Zn5C2Te (P-62m)

The formula and the starting structure were drawn at random, so another structure may well be more stable.

How was it computed?
PBE: plane-wave DFT (VASP), gave the structure
MACE-MPA-0+D3(BJ): machine-learned potential, relaxed for itself
r2SCAN: meta-GGA DFT (GPAW), relaxed for itself
PBE+D3: plane-wave DFT (GPAW), relaxed for itself

Computing times, on virtual CPUs of a shared server
Method | k-points | One run
PBE (VASP) | 5×5×7 | not given
PBE+D3 (GPAW) | 5×5×7 | 1.8 min on 2 CPUs
r2SCAN (GPAW) | 5×5×7 | 10 min on 8 CPUs
MACE-MPA-0+D3(BJ) | n/a | under 1 s on 1 CPU
One run is the wall time to compute the 8-atom cell from scratch, at fixed geometry with those k-points, plus any analysis of its bands, orbitals and charges, which differs between methods.

Spin-orbit coupling is left out of the properties listed below, though the crystal holds Te. The formation energy's elemental references include diamond-cubic C.

Where are the atoms?
The crystal is hexagonal, P-62m (No. 189), with a = 6.385 Å, c = 3.872 Å. Its sites are C 2d (1/3, 2/3, 1/2); Zn 3g (0, 0.6473, 1/2), 2c (1/3, 2/3, 0); Te 1a (0, 0, 0).

What is known of its stability?
At 0 K, PBE finds no imaginary vibration at the zone centre. In PBE it is unstable against its elements.

What does the calculation predict?
Band gap (eV): PBE gives 0.00, r2SCAN gives 0.19, PBE+D3 gives 0.00
Formation energy (eV/atom): PBE gives 0.336, MACE-MPA-0+D3(BJ) gives 0.449, PBE+D3 gives 0.350
Volume per atom (Å³): PBE gives 17.09, MACE-MPA-0+D3(BJ) gives 16.72, r2SCAN gives 16.48, PBE+D3 gives 16.46
Bulk modulus (GPa): PBE gives 71, MACE-MPA-0+D3(BJ) gives 61
Shear modulus (GPa): PBE gives 31, MACE-MPA-0+D3(BJ) gives 20
Debye temperature from elasticity (K): PBE gives 299, MACE-MPA-0+D3(BJ) gives 241

It has no band gap in PBE.